Relaxed structures from a DFT study of these cases:
- (1,3-cyclohexadiene)(p-cymene)ruthenium adsorbed on a full inhibitor layer of acetic acid (bound by AcOH + OH* → C2H3O2* + H2O; 3.4 per nm²) on amorphous SiO2 with 4.1 OH per nm²
- the reaction O-H* + Ru(cymene)(chd) → O-Ru(chd)(cymene·H)* (Ru(cymene)(chd) = (1,3-cyclohexadiene)(p-cymene)ruthenium) at a full inhibitor layer of acetic acid (bound by AcOH + OH* → C2H3O2* + H2O; 3.4 per nm²) on amorphous SiO2 with 4.1 OH per nm²
- the reaction [C2H3O2]* + Ru(cymene)(chd) → [C2H3O2]Ru(cymene)* + chd (Ru(cymene)(chd) = (1,3-cyclohexadiene)(p-cymene)ruthenium) at a full inhibitor layer of acetic acid (bound by AcOH + OH* → C2H3O2* + H2O; 3.4 per nm²) on amorphous SiO2 with 4.1 OH per nm²
- the reaction O-H* + Ru(cymene)(chd) → O-Ru(cymene)(chd·H)* (Ru(cymene)(chd) = (1,3-cyclohexadiene)(p-cymene)ruthenium) at a full inhibitor layer of acetic acid (bound by AcOH + OH* → C2H3O2* + H2O; 3.4 per nm²) on amorphous SiO2 with 4.1 OH per nm²
- (1,3-cyclohexadiene)(p-cymene)ruthenium adsorbed on a full inhibitor layer of acetic acid (bound by AcOH + OH* → C2H3O2* + H2O; 3.4 per nm²), less one molecule per cell, on amorphous SiO2 with 4.1 OH per nm²
- the reaction O-H* + Ru(cymene)(chd) → O-Ru(cymene)(chd·H)* (Ru(cymene)(chd) = (1,3-cyclohexadiene)(p-cymene)ruthenium) at a full inhibitor layer of acetic acid (bound by AcOH + OH* → C2H3O2* + H2O; 3.4 per nm²), less one molecule per cell, on amorphous SiO2 with 4.1 OH per nm²
- the reaction O-H* + Ru(cymene)(chd) → O-Ru(chd)(cymene·H)* (Ru(cymene)(chd) = (1,3-cyclohexadiene)(p-cymene)ruthenium) at a full inhibitor layer of acetic acid (bound by AcOH + OH* → C2H3O2* + H2O; 3.4 per nm²), less one molecule per cell, on amorphous SiO2 with 4.1 OH per nm²
- the reaction [C2H3O2]* + Ru(cymene)(chd) → [C2H3O2]Ru(cymene)* + chd (Ru(cymene)(chd) = (1,3-cyclohexadiene)(p-cymene)ruthenium) at a full inhibitor layer of acetic acid (bound by AcOH + OH* → C2H3O2* + H2O; 3.4 per nm²), less one molecule per cell, on amorphous SiO2 with 4.1 OH per nm²

They can include metastable forms and reference structures, such as a clean host or a free molecule. Learned potentials proposed many of the starting structures, and made any amorphous part.

A slab (C26H44O65RuSi29), relaxed in r2SCAN+rVV10 with the first 34 atoms held:
165
Lattice="12.0481 0 0 -0.1842 12.0409 0 0 0 30" pbc="T T F"
H 6.495 8.504 6
H 1.397 2.37 6.221
H 5.891 4.253 6.189
H 11.44 11.547 6.235
O 0.269 11.591 6.618
O 0.771 2.226 6.933
O 8.161 3.645 7.092
H 10.633 4.226 7.212
Si 6.606 3.958 7.436
Si 6.571 8.685 7.449
Si 0.771 0.764 7.654
O 7.192 10.182 7.744
H 2.94 4.14 7.884
Si 9.444 3.98 8.027
O 5.941 2.668 8.148
O 7.549 7.546 8.092
O 5.076 8.57 8.086
O 2.237 0.405 8.21
O 6.488 5.182 8.481
O 9.145 0.083 8.704
O 11.695 0.874 8.784
O 9.067 5.368 8.81
O 3.884 10.753 8.875
O 9.703 2.679 8.951
Si 7.654 6.183 8.968
Si 7.948 10.878 9.001
Si 3.326 0.06 9.346
Si 10.2 1.178 9.301
Si 4.285 9.267 9.312
O 8.806 9.659 9.647
O 2.968 8.441 9.835
O 6.863 11.426 10.101
O 5.329 9.28 10.562
O 2.308 11.819 10.685
Si 3.035 4.307 9.322
O 3.124 5.903 9.405
O 4.477 1.153 9.658
Si 5.358 2.505 9.65
O 4.378 3.724 10.004
O 1.807 3.655 10.159
Si 2.879 7.005 10.53
O 7.357 6.392 10.559
O 6.558 2.621 10.74
O 10.321 1.083 10.912
O 1.405 6.713 11.134
Si 9.191 9.449 11.22
O 10.673 9.995 11.494
O 11.745 3.245 11.552
O 4.121 7.033 11.583
O 9.062 3.179 11.713
Si 1.31 3.337 11.669
Si 7.107 11.467 11.708
O 8.993 7.943 11.754
Si 10.458 2.357 11.915
Si 7.621 2.467 11.936
Si 4.958 8.408 11.914
Si 7.66 7.04 12.022
Si 1.967 0.299 12.122
O 7.877 0.877 12.115
O 8.196 10.368 12.086
O 1.978 1.944 12.212
O 0.254 11.88 12.279
O 6.396 7.971 12.482
Si 1.135 6.172 12.637
O 1.651 4.609 12.65
O 5.861 11.18 12.695
Si 11.358 10.684 12.787
O 3.968 9.259 12.867
O 11.643 6.249 13.15
O 2.69 11.595 13.232
O 7.888 6.009 13.257
O 7.125 2.953 13.402
O 0.173 9.486 13.427
O 10.661 1.891 13.454
O 1.88 7.307 13.534
O 10.228 11.338 13.79
Si 3.317 10.28 13.951
H 4.787 3.334 14.08
H 5.435 6.016 14.329
Si 1.106 8.513 14.323
Si 5.863 11.354 14.326
H 4.238 7.324 14.371
Si 10.127 0.749 14.461
O 6.059 0.89 14.584
Si 7.222 1.976 14.697
Si 11.213 6.555 14.704
O 9.69 6.968 14.82
O 8.637 1.225 14.899
Si 8.167 6.356 14.871
O 2.274 9.465 14.891
O 7.194 10.606 14.936
O 4.494 10.788 14.916
C 4.969 6.771 14.96
H 0.733 2.655 15.09
C 4.505 3.296 15.134
O 7.231 7.686 15.2
O 0.822 0.025 15.253
H 4.166 2.277 15.331
H 3.71 4.012 15.329
O 0.075 7.761 15.329
O 11.498 5.115 15.481
O 1.685 5.348 15.617
C 5.936 7.748 15.563
C 0.703 4.652 15.713
H 4.408 6.301 15.765
H 9.321 9.707 15.891
O 10.856 0.715 15.953
O 6.781 2.891 15.987
C 0.728 3.201 16.038
C 5.671 3.62 16.01
O 7.999 5.301 16.016
C 0.05 0.22 16.16
O 5.577 8.607 16.328
C 7.468 10.736 16.272
H 11.886 2.908 16.587
H 1.64 2.953 16.578
C 8.644 9.929 16.714
O 5.585 4.545 16.801
H 9.611 3.828 16.97
O 6.817 11.461 16.978
H 8.262 8.978 17.091
H 9.92 6.522 17.171
H 9.143 10.455 17.525
C 0.151 12.01 17.603
H 4.916 1.822 17.691
H 1.19 11.719 17.729
H 11.684 4.922 17.88
C 9.802 3.824 18.047
Ru 7.097 5.288 18.036
H 2.997 7.095 18.021
H 11.545 11.211 17.962
H 0.103 0.857 18.192
H 2.513 4.69 18.235
C 10.064 6.317 18.232
H 10.248 2.853 18.295
C 10.745 4.965 18.43
C 3.741 6.448 18.476
C 3.468 5.062 18.593
H 10.702 7.118 18.624
H 4.325 9.037 18.586
C 4.95 1.766 18.779
C 8.514 3.968 18.84
H 6.047 8.802 18.836
H 2.99 2.602 19.014
C 8.748 6.333 18.987
C 4.875 7.003 19.015
H 4.702 0.74 19.056
H 5.983 1.95 19.083
H 8.071 3.045 19.209
C 4.352 4.201 19.184
C 5.059 8.48 19.166
C 3.989 2.757 19.441
H 10.999 4.862 19.492
H 8.473 7.277 19.452
C 5.621 4.714 19.623
C 5.857 6.131 19.594
C 8.369 5.141 19.654
H 4.957 8.754 20.222
H 6.17 4.097 20.327
H 6.516 6.591 20.326
H 7.887 5.125 20.624
C 3.893 2.479 20.946
H 3.541 1.46 21.123
H 4.87 2.577 21.426
H 3.207 3.173 21.433

A slab (C10H22O65Si29), relaxed in r2SCAN+rVV10 with the first 34 atoms held:
126
Lattice="12.0481 0 0 -0.1842 12.0409 0 0 0 27.5" pbc="T T F"
H 6.495 8.504 6
H 1.397 2.37 6.221
H 5.891 4.253 6.189
H 11.44 11.547 6.235
O 0.269 11.591 6.618
O 0.771 2.226 6.933
O 8.161 3.645 7.092
H 10.633 4.226 7.212
Si 6.606 3.958 7.436
Si 6.571 8.685 7.449
Si 0.771 0.764 7.654
O 7.192 10.182 7.743
H 2.94 4.14 7.884
Si 9.444 3.98 8.027
O 5.941 2.668 8.148
O 7.549 7.546 8.092
O 5.076 8.57 8.086
O 2.237 0.405 8.21
O 6.488 5.182 8.481
O 9.145 0.083 8.704
O 11.695 0.874 8.784
O 9.067 5.368 8.81
O 3.884 10.753 8.875
O 9.703 2.679 8.951
Si 7.654 6.183 8.968
Si 7.948 10.878 9
Si 3.326 0.06 9.347
Si 10.2 1.178 9.301
Si 4.285 9.267 9.312
O 8.806 9.659 9.647
O 2.968 8.441 9.835
O 6.863 11.426 10.101
O 5.329 9.28 10.562
O 2.308 11.819 10.685
Si 2.997 4.296 9.33
O 2.987 5.89 9.476
O 4.475 1.165 9.661
Si 5.355 2.524 9.664
O 4.37 3.751 9.986
O 1.79 3.575 10.139
O 7.311 6.442 10.524
Si 2.838 7.026 10.585
O 6.524 2.664 10.802
O 10.32 1.087 10.909
Si 9.218 9.48 11.207
O 1.405 6.793 11.31
O 10.715 9.977 11.466
O 11.739 3.253 11.574
O 4.133 7.036 11.581
Si 1.311 3.303 11.667
O 9.005 7.972 11.719
Si 7.11 11.47 11.711
O 9.047 3.171 11.771
Si 10.454 2.351 11.925
Si 4.961 8.411 11.923
Si 7.595 2.471 12.001
Si 7.664 7.094 11.951
Si 2.003 0.285 12.137
O 7.86 0.882 12.096
O 8.239 10.404 12.086
O 1.975 1.918 12.215
O 0.31 11.813 12.295
O 6.404 7.972 12.509
O 1.722 4.571 12.617
O 5.886 11.169 12.727
Si 1.194 6.107 12.779
Si 11.446 10.59 12.768
O 3.971 9.233 12.893
O 7.976 5.987 13.081
O 2.754 11.586 13.224
O 0.259 9.348 13.333
O 10.702 1.822 13.431
O 11.72 6.106 13.374
O 7.148 2.874 13.519
O 1.956 7.197 13.725
O 10.378 11.223 13.843
Si 3.342 10.272 13.972
H 4.423 6.18 14.062
Si 10.241 0.66 14.441
H 5.81 5.121 14.415
Si 1.164 8.478 14.362
Si 5.884 11.314 14.364
O 6.108 0.839 14.699
Si 8.313 6.178 14.657
O 8.708 0.989 14.813
Si 7.343 1.854 14.781
C 5.131 5.866 14.829
O 9.695 7.021 14.807
Si 11.236 6.581 14.863
O 2.262 9.51 14.913
O 7.176 10.469 14.944
O 4.511 10.757 14.952
O 1.024 0.427 15.19
O 8.493 4.752 15.354
C 5.81 7.087 15.382
O 7.177 7.104 15.389
O 0.096 7.823 15.403
O 1.441 4.865 15.535
H 4.539 5.423 15.631
O 5.218 8.027 15.83
O 10.977 0.732 15.926
H 9.427 9.771 15.877
O 11.341 5.349 15.964
C 0.236 0.414 16.101
H 4.486 2.519 16.163
O 7.264 2.604 16.22
H 8.05 4.623 16.212
C 0.439 4.663 16.175
C 7.49 10.589 16.267
H 8.324 8.726 16.75
C 8.664 9.76 16.655
C 6.318 3.249 16.936
O 6.858 11.305 17.002
C 5.028 2.522 17.114
H 11.451 3.061 17.11
H 1.185 3.047 17.334
C 0.294 3.666 17.277
H 5.219 1.478 17.367
O 6.586 4.335 17.392
C 0.549 0.029 17.509
H 9.054 10.108 17.607
H 1.625 0.012 17.66
H -0.032 11.065 17.678
H 4.429 3.019 17.872
H 0.054 0.693 18.216
H 0.149 4.198 18.22

A slab (C26H44O65RuSi29), relaxed in r2SCAN+rVV10 with the first 34 atoms held:
165
Lattice="12.0481 0 0 -0.1842 12.0409 0 0 0 30" pbc="T T F"
H 6.495 8.504 6
H 1.397 2.37 6.221
H 5.891 4.253 6.189
H 11.44 11.547 6.236
O 0.269 11.591 6.618
O 0.771 2.226 6.933
O 8.161 3.645 7.092
H 10.633 4.226 7.212
Si 6.606 3.958 7.436
Si 6.571 8.685 7.449
Si 0.771 0.764 7.654
O 7.192 10.182 7.744
H 2.94 4.14 7.884
Si 9.444 3.98 8.027
O 5.941 2.668 8.148
O 7.549 7.546 8.092
O 5.076 8.57 8.086
O 2.237 0.405 8.21
O 6.488 5.182 8.481
O 9.145 0.083 8.704
O 11.695 0.874 8.784
O 9.067 5.368 8.81
O 3.884 10.753 8.875
O 9.703 2.679 8.951
Si 7.654 6.183 8.968
Si 7.948 10.878 9.001
Si 3.326 0.06 9.346
Si 10.2 1.178 9.301
Si 4.285 9.267 9.312
O 8.806 9.659 9.647
O 2.968 8.441 9.835
O 6.863 11.426 10.101
O 5.329 9.28 10.562
O 2.308 11.819 10.685
Si 3.014 4.304 9.321
O 3.047 5.899 9.432
O 4.472 1.162 9.658
Si 5.35 2.517 9.653
O 4.372 3.743 9.992
O 1.797 3.605 10.132
O 7.356 6.408 10.55
Si 2.851 7.014 10.554
O 6.529 2.641 10.768
O 10.316 1.096 10.913
O 1.391 6.753 11.209
Si 9.203 9.467 11.217
O 11.739 3.267 11.535
O 10.686 10.004 11.504
O 4.121 7.029 11.577
O 9.036 3.194 11.707
Si 1.31 3.322 11.653
O 9.004 7.962 11.747
Si 7.109 11.474 11.707
Si 10.444 2.39 11.893
Si 4.962 8.399 11.914
Si 7.597 2.483 11.961
Si 7.675 7.055 12.002
Si 1.984 0.294 12.129
O 7.853 0.89 12.123
O 8.224 10.399 12.086
O 1.972 1.933 12.203
O 0.281 11.852 12.299
O 6.401 7.961 12.484
O 1.697 4.593 12.61
Si 1.161 6.139 12.701
O 5.869 11.146 12.689
Si 11.371 10.674 12.805
O 3.977 9.226 12.893
O 7.949 6.003 13.2
O 2.722 11.581 13.222
O 11.68 6.148 13.269
O 10.649 1.936 13.431
O 7.131 2.951 13.451
O 0.141 9.454 13.469
O 1.892 7.291 13.596
O 10.286 11.368 13.832
Si 3.331 10.268 13.958
H 5.557 5.851 14.282
Si 5.881 11.32 14.318
Si 1.106 8.503 14.356
Si 10.176 0.799 14.458
H 4.686 3.17 14.467
H 4.194 6.981 14.487
O 6.091 0.855 14.569
Si 7.245 1.944 14.722
Si 8.176 6.273 14.823
Si 11.247 6.505 14.806
O 8.669 1.199 14.914
O 9.707 6.871 14.923
O 2.257 9.492 14.9
O 7.222 10.572 14.911
O 4.51 10.772 14.922
C 5.06 6.529 14.973
O 0.986 0.485 15.187
O 7.252 7.606 15.193
O 1.693 5.086 15.441
O 0.101 7.741 15.387
C 4.478 3.074 15.535
C 5.943 7.62 15.513
H 4.179 2.036 15.701
O 11.522 5.158 15.741
H 3.678 3.758 15.804
O 7.895 5.122 15.84
H 4.676 5.964 15.823
O 10.948 0.856 15.925
C 0.705 4.666 15.995
C 0.201 0.504 16.1
O 6.834 2.735 16.1
H 9.637 10.508 16.106
O 5.512 8.503 16.211
H 8.784 8.99 16.229
C 7.534 10.711 16.233
C 5.698 3.386 16.333
C 8.8 10.013 16.6
H 1.557 2.943 16.894
H 9.419 3.037 17.049
H 11.811 3.043 17.021
C 0.699 3.597 17.034
O 6.861 11.384 16.972
H 9.8 5.394 17.13
O 5.67 4.214 17.233
C 0.5 0.15 17.518
H 1.568 0.004 17.65
H 7.52 7.951 17.731
H 8.935 10.046 17.678
H 11.834 11.267 17.765
H 8.058 3.395 18.004
C 9.221 3.501 18.025
H 0.77 4.07 18.018
Ru 7.49 5.138 18.023
H 5.298 6.853 18.035
C 9.622 4.943 18.095
H 9.095 0.848 18.164
H 0.118 0.922 18.188
H 10.716 7.324 18.262
H 0.21 6.499 18.366
C 7.416 7.247 18.548
C 6.149 6.608 18.655
H 6.957 1.934 18.868
C 11.303 6.647 18.883
C 10.602 5.333 19.078
C 9.021 1.244 19.188
C 9.615 2.629 19.17
H 7.094 0.291 19.465
C 7.525 1.289 19.541
H 5.292 4.824 19.623
C 6.14 5.498 19.574
H 9.188 7.877 19.583
H 11.526 7.138 19.832
C 8.165 7.585 19.817
H 10.797 0.221 19.953
H 9.119 11.314 20.016
C 9.722 0.275 20.134
C 10.43 3.134 20.123
C 10.966 4.466 20.059
C 7.381 5.238 20.199
H 7.692 8.47 20.262
H 7.395 1.66 20.561
H 7.484 4.289 20.72
H 11.712 4.76 20.792
C 8.147 6.401 20.792
H 10.734 2.506 20.953
H 9.158 6.091 21.05
H 9.572 0.566 21.177
H 7.659 6.679 21.734

A slab (C26H44O65RuSi29), relaxed in r2SCAN+rVV10 with the first 34 atoms held:
165
Lattice="12.0481 0 0 -0.1842 12.0409 0 0 0 30" pbc="T T F"
H 6.495 8.504 6
H 1.397 2.37 6.221
H 5.891 4.253 6.189
H 11.44 11.547 6.236
O 0.269 11.591 6.618
O 0.771 2.226 6.933
O 8.161 3.645 7.092
H 10.633 4.226 7.212
Si 6.606 3.958 7.436
Si 6.571 8.685 7.449
Si 0.771 0.764 7.654
O 7.192 10.182 7.744
H 2.94 4.14 7.884
Si 9.444 3.98 8.027
O 5.941 2.668 8.148
O 7.549 7.546 8.092
O 5.076 8.57 8.086
O 2.237 0.405 8.21
O 6.488 5.182 8.481
O 9.145 0.083 8.704
O 11.695 0.874 8.784
O 9.067 5.368 8.81
O 3.884 10.753 8.875
O 9.703 2.679 8.951
Si 7.654 6.183 8.968
Si 7.948 10.878 9.001
Si 3.326 0.06 9.346
Si 10.2 1.178 9.301
Si 4.285 9.267 9.312
O 8.806 9.659 9.647
O 2.968 8.441 9.835
O 6.863 11.426 10.101
O 5.329 9.28 10.562
O 2.308 11.819 10.685
Si 3.015 4.304 9.321
O 3.049 5.9 9.431
O 4.473 1.161 9.659
Si 5.351 2.517 9.654
O 4.373 3.743 9.994
O 1.797 3.606 10.132
O 7.354 6.408 10.549
Si 2.852 7.014 10.554
O 6.531 2.639 10.768
O 10.316 1.097 10.914
O 1.393 6.751 11.21
Si 9.204 9.467 11.218
O 11.74 3.266 11.533
O 10.687 10.006 11.503
O 4.123 7.028 11.576
O 9.036 3.194 11.712
Si 1.311 3.322 11.654
O 9.006 7.962 11.747
Si 7.108 11.473 11.707
Si 10.446 2.389 11.896
Si 4.962 8.4 11.915
Si 7.597 2.482 11.963
Si 7.676 7.055 12.002
Si 1.986 0.294 12.13
O 7.854 0.889 12.125
O 8.223 10.398 12.087
O 1.975 1.934 12.204
O 0.282 11.854 12.301
O 6.403 7.963 12.485
O 1.697 4.592 12.613
Si 1.161 6.139 12.703
O 5.868 11.147 12.691
Si 11.371 10.675 12.805
O 3.976 9.227 12.892
O 7.948 6.001 13.198
O 2.726 11.582 13.223
O 11.68 6.147 13.27
O 10.656 1.937 13.433
O 7.126 2.95 13.452
O 0.14 9.455 13.471
O 1.893 7.291 13.598
O 10.284 11.371 13.83
Si 3.333 10.269 13.96
H 5.554 5.835 14.286
Si 5.886 11.317 14.321
Si 1.107 8.504 14.358
Si 10.178 0.801 14.462
H 4.675 3.154 14.469
H 4.197 6.977 14.463
O 6.098 0.851 14.579
Si 7.245 1.948 14.727
Si 8.177 6.272 14.821
Si 11.243 6.508 14.806
O 8.675 1.215 14.92
O 9.704 6.884 14.914
O 2.258 9.492 14.901
O 7.23 10.567 14.906
O 4.514 10.77 14.924
C 5.051 6.522 14.966
O 0.987 0.459 15.193
O 7.243 7.597 15.198
O 0.101 7.742 15.388
C 4.47 3.068 15.539
O 1.679 5.079 15.452
C 5.932 7.61 15.511
H 4.176 2.031 15.716
O 11.507 5.162 15.744
H 3.668 3.752 15.803
O 7.911 5.117 15.838
H 4.649 5.965 15.812
O 10.951 0.846 15.928
C 0.689 4.668 16.009
H 9.639 10.373 15.964
C 0.2 0.477 16.104
O 6.828 2.741 16.103
O 5.498 8.493 16.209
C 7.557 10.706 16.225
C 5.692 3.392 16.33
H 8.722 8.941 16.334
C 8.82 9.997 16.579
H 11.838 2.969 16.923
H 1.585 3.032 17.028
H 9.508 3.119 17.046
O 6.891 11.376 16.973
C 0.663 3.606 17.053
O 5.664 4.231 17.22
H 9.796 5.486 17.153
C 0.491 0.107 17.519
H 9.036 10.138 17.635
H 1.366 11.942 17.644
H 7.422 7.987 17.752
H 11.77 11.262 17.777
H 8.096 3.428 17.908
C 9.243 3.568 18.015
H 0.55 4.08 18.033
Ru 7.478 5.164 18.021
H 5.243 6.819 18.049
C 9.609 5.019 18.11
H 0.162 0.906 18.187
H 9.078 0.927 18.154
H 10.679 7.42 18.341
H 0.164 6.576 18.358
C 7.347 7.271 18.562
C 6.101 6.595 18.67
H 6.951 2.048 18.883
C 11.282 6.72 18.921
C 10.579 5.407 19.107
C 9.006 1.316 19.18
C 9.607 2.698 19.171
H 7.066 0.379 19.421
C 7.508 1.369 19.532
H 5.294 4.781 19.627
C 6.123 5.476 19.579
H 9.119 7.917 19.585
C 8.1 7.618 19.825
H 10.773 0.274 19.937
H 11.55 7.182 19.873
H 9.085 11.381 19.999
C 9.699 0.336 20.12
C 10.402 3.203 20.141
C 10.936 4.536 20.087
C 7.373 5.252 20.2
H 7.623 8.502 20.268
H 7.381 1.706 20.564
H 7.509 4.302 20.712
H 11.673 4.829 20.829
C 8.096 6.437 20.804
H 10.689 2.575 20.978
H 9.11 6.157 21.084
H 9.553 0.624 21.164
H 7.582 6.705 21.735

A slab (C10H22O65Si29), relaxed in r2SCAN+rVV10 with the first 34 atoms held:
126
Lattice="12.0481 0 0 -0.1842 12.0409 0 0 0 27.5" pbc="T T F"
H 6.495 8.504 6
H 1.397 2.37 6.221
H 5.891 4.253 6.189
H 11.44 11.547 6.235
O 0.269 11.591 6.618
O 0.771 2.226 6.933
O 8.161 3.645 7.092
H 10.633 4.226 7.212
Si 6.606 3.958 7.436
Si 6.571 8.685 7.449
Si 0.771 0.764 7.654
O 7.192 10.182 7.743
H 2.94 4.14 7.884
Si 9.444 3.98 8.027
O 5.941 2.668 8.148
O 7.549 7.546 8.092
O 5.076 8.57 8.086
O 2.237 0.405 8.21
O 6.488 5.182 8.481
O 9.145 0.083 8.704
O 11.695 0.874 8.784
O 9.067 5.368 8.81
O 3.884 10.753 8.875
O 9.703 2.679 8.951
Si 7.654 6.183 8.968
Si 7.948 10.878 9
Si 3.326 0.06 9.347
Si 10.2 1.178 9.301
Si 4.285 9.267 9.312
O 8.806 9.659 9.647
O 2.968 8.441 9.835
O 6.863 11.426 10.101
O 5.329 9.28 10.562
O 2.308 11.819 10.685
Si 3.005 4.297 9.329
O 3.007 5.892 9.47
O 4.473 1.163 9.659
Si 5.353 2.519 9.656
O 4.375 3.748 9.99
O 1.797 3.579 10.137
O 7.306 6.46 10.515
Si 2.845 7.024 10.582
O 6.543 2.642 10.762
O 10.337 1.104 10.908
Si 9.199 9.482 11.215
O 1.407 6.779 11.296
O 10.683 10.005 11.488
O 11.747 3.279 11.572
O 4.132 7.039 11.587
Si 1.32 3.308 11.666
O 9.013 7.968 11.732
Si 7.103 11.488 11.713
O 9.049 3.18 11.762
Si 10.463 2.373 11.923
Si 7.676 7.082 11.949
Si 4.975 8.403 11.928
Si 7.602 2.466 11.966
Si 2 0.285 12.136
O 7.908 0.884 12.078
O 8.185 10.374 12.091
O 1.975 1.919 12.214
O 0.304 11.822 12.3
O 6.413 7.945 12.52
O 1.752 4.572 12.616
O 5.87 11.275 12.743
Si 1.211 6.103 12.771
Si 11.415 10.625 12.787
O 4.011 9.243 12.908
O 7.999 5.917 13.009
O 2.753 11.585 13.223
O 10.732 1.836 13.421
O 7.056 2.876 13.444
O 11.745 6.069 13.385
O 0.218 9.383 13.37
O 1.943 7.229 13.701
H 5.408 5.329 13.771
O 10.333 11.265 13.845
Si 3.355 10.28 13.973
Si 10.224 0.71 14.443
Si 1.143 8.493 14.358
Si 5.885 11.384 14.384
Si 8.54 5.694 14.511
O 9.194 4.226 14.617
H 4.107 6.163 14.674
O 6.129 0.888 14.806
O 8.7 1.097 14.813
Si 7.328 1.954 14.76
C 5.056 5.64 14.757
Si 11.28 6.51 14.889
O 9.696 6.794 14.873
O 2.273 9.5 14.904
O 7.171 10.499 14.909
O 4.522 10.776 14.96
O 0.975 0.29 15.213
H 4.928 4.727 15.342
C 6.075 6.51 15.412
O 0.08 7.81 15.394
H 9.42 3.902 15.515
O 1.599 4.944 15.521
O 7.308 5.897 15.559
H 9.423 9.589 15.695
O 5.899 7.612 15.843
O 10.954 0.767 15.932
O 11.49 5.301 16.007
C 0.19 0.381 16.123
O 7.121 2.841 16.129
C 0.628 4.673 16.182
C 7.575 10.517 16.212
H 8.217 8.53 16.405
C 8.657 9.527 16.468
O 7.084 11.262 17.022
O 9.111 3.234 17.094
H 1.46 3.033 17.241
C 7.913 3.077 17.188
H 11.707 3.054 17.162
C 0.565 3.65 17.266
H 9.078 9.686 17.458
C 0.484 0.059 17.552
H 1.558 0.002 17.706
H -0.144 11.127 17.776
H 0.022 0.786 18.218
H 0.498 4.162 18.228
H 6.308 3.83 18.348
C 7.144 3.139 18.462
H 6.723 2.15 18.658
H 7.787 3.445 19.28

A slab (C20H36O65RuSi29), relaxed in r2SCAN+rVV10 with the first 34 atoms held:
151
Lattice="12.0481 0 0 -0.1842 12.0409 0 0 0 30" pbc="T T F"
H 6.495 8.504 6
H 1.397 2.37 6.221
H 5.891 4.253 6.189
H 11.44 11.547 6.236
O 0.269 11.591 6.618
O 0.771 2.226 6.933
O 8.161 3.645 7.092
H 10.633 4.226 7.212
Si 6.606 3.958 7.436
Si 6.571 8.685 7.449
Si 0.771 0.764 7.654
O 7.192 10.182 7.744
H 2.94 4.14 7.884
Si 9.444 3.98 8.027
O 5.941 2.668 8.148
O 7.549 7.546 8.092
O 5.076 8.57 8.086
O 2.237 0.405 8.21
O 6.488 5.182 8.481
O 9.145 0.083 8.704
O 11.695 0.874 8.784
O 9.067 5.368 8.81
O 3.884 10.753 8.875
O 9.703 2.679 8.951
Si 7.654 6.183 8.968
Si 7.948 10.878 9.001
Si 3.326 0.06 9.346
Si 10.2 1.178 9.301
Si 4.285 9.267 9.312
O 8.806 9.659 9.647
O 2.968 8.441 9.835
O 6.863 11.426 10.101
O 5.329 9.28 10.562
O 2.308 11.819 10.685
Si 3.008 4.296 9.33
O 2.994 5.889 9.481
O 4.471 1.164 9.658
Si 5.358 2.516 9.662
O 4.381 3.749 9.989
O 1.798 3.573 10.132
O 7.287 6.472 10.506
Si 2.836 7.026 10.588
O 6.529 2.615 10.795
O 10.333 1.113 10.91
Si 9.216 9.473 11.205
O 1.396 6.798 11.302
O 11.725 3.292 11.539
O 10.694 10.016 11.472
O 4.13 7.035 11.585
Si 1.299 3.314 11.655
O 9.024 7.957 11.71
Si 7.117 11.46 11.716
O 9.018 3.167 11.816
Si 10.452 2.384 11.921
Si 7.667 7.098 11.932
Si 4.968 8.402 11.922
Si 7.583 2.42 12.008
Si 2.014 0.295 12.137
O 7.936 0.848 12.077
O 8.201 10.349 12.091
O 1.958 1.928 12.211
O 0.326 11.815 12.309
O 6.414 7.97 12.513
O 1.708 4.58 12.608
Si 1.171 6.111 12.771
Si 11.421 10.628 12.778
O 5.913 11.235 12.779
O 3.988 9.247 12.882
O 7.982 5.932 12.989
O 2.782 11.61 13.225
O 10.761 1.877 13.425
O 11.693 6.103 13.368
O 0.182 9.362 13.368
O 7.013 2.74 13.499
H 5.466 5.436 13.468
O 1.918 7.211 13.717
O 10.351 11.304 13.822
Si 3.349 10.279 13.96
Si 1.123 8.485 14.356
Si 5.948 11.226 14.422
Si 10.281 0.741 14.451
C 5.171 5.35 14.516
H 4.087 5.422 14.589
Si 8.384 5.911 14.55
Si 7.344 1.878 14.843
H 5.486 4.356 14.849
O 8.861 4.393 14.83
O 8.775 1.128 14.881
Si 11.212 6.554 14.866
O 9.641 6.913 14.851
O 2.246 9.511 14.871
O 7.19 10.28 14.908
O 6.273 0.686 14.974
O 4.53 10.716 14.956
O 1.057 0.177 15.288
C 5.777 6.403 15.371
O 0.059 7.81 15.4
H 9.638 9.611 15.403
O 1.414 4.834 15.473
O 7.153 6.484 15.457
H 9.266 4.172 15.683
O 11.048 0.812 15.917
O 11.333 5.321 15.971
C 0.436 4.624 16.147
O 5.099 7.129 16.099
C 7.632 9.779 16.101
C 0.256 0.371 16.168
O 6.986 2.791 16.166
C 9.101 9.886 16.308
H 9.366 10.919 16.553
O 6.909 9.269 16.935
H 11.461 3.029 17.105
H 9.389 9.24 17.133
C 7.675 3.287 17.211
C 0.317 3.622 17.243
H 4.201 0.004 17.279
H 1.208 3.001 17.271
O 8.884 3.232 17.286
H 2.503 10.097 17.267
H 3.969 5.371 17.429
C 0.494 0.131 17.624
Ru 5.093 8.514 17.607
H 2.336 7.641 17.663
H 1.556 0.189 17.846
H 6.594 4.98 17.855
H -0.026 11.156 17.853
H 2.306 5.506 17.975
C 3.172 9.613 17.969
H 5.562 11.967 18.129
H 11.965 0.816 18.24
C 6.791 3.958 18.207
H 0.205 4.149 18.193
C 3.07 8.216 18.219
C 4.491 11.768 18.222
H 5.832 3.451 18.294
C 3.314 5.234 18.29
H 3.295 4.174 18.559
C 4.238 10.326 18.554
H 4.293 0.384 19.013
C 3.933 7.541 19.147
H 7.299 4.026 19.165
C 3.755 6.077 19.479
C 5.105 9.645 19.473
H 4.734 5.713 19.816
C 4.915 8.297 19.847
H 5.955 10.189 19.872
H 1.78 6.297 20.345
C 2.765 5.925 20.64
H 5.547 7.83 20.593
H 2.659 4.876 20.929
H 3.088 6.492 21.513
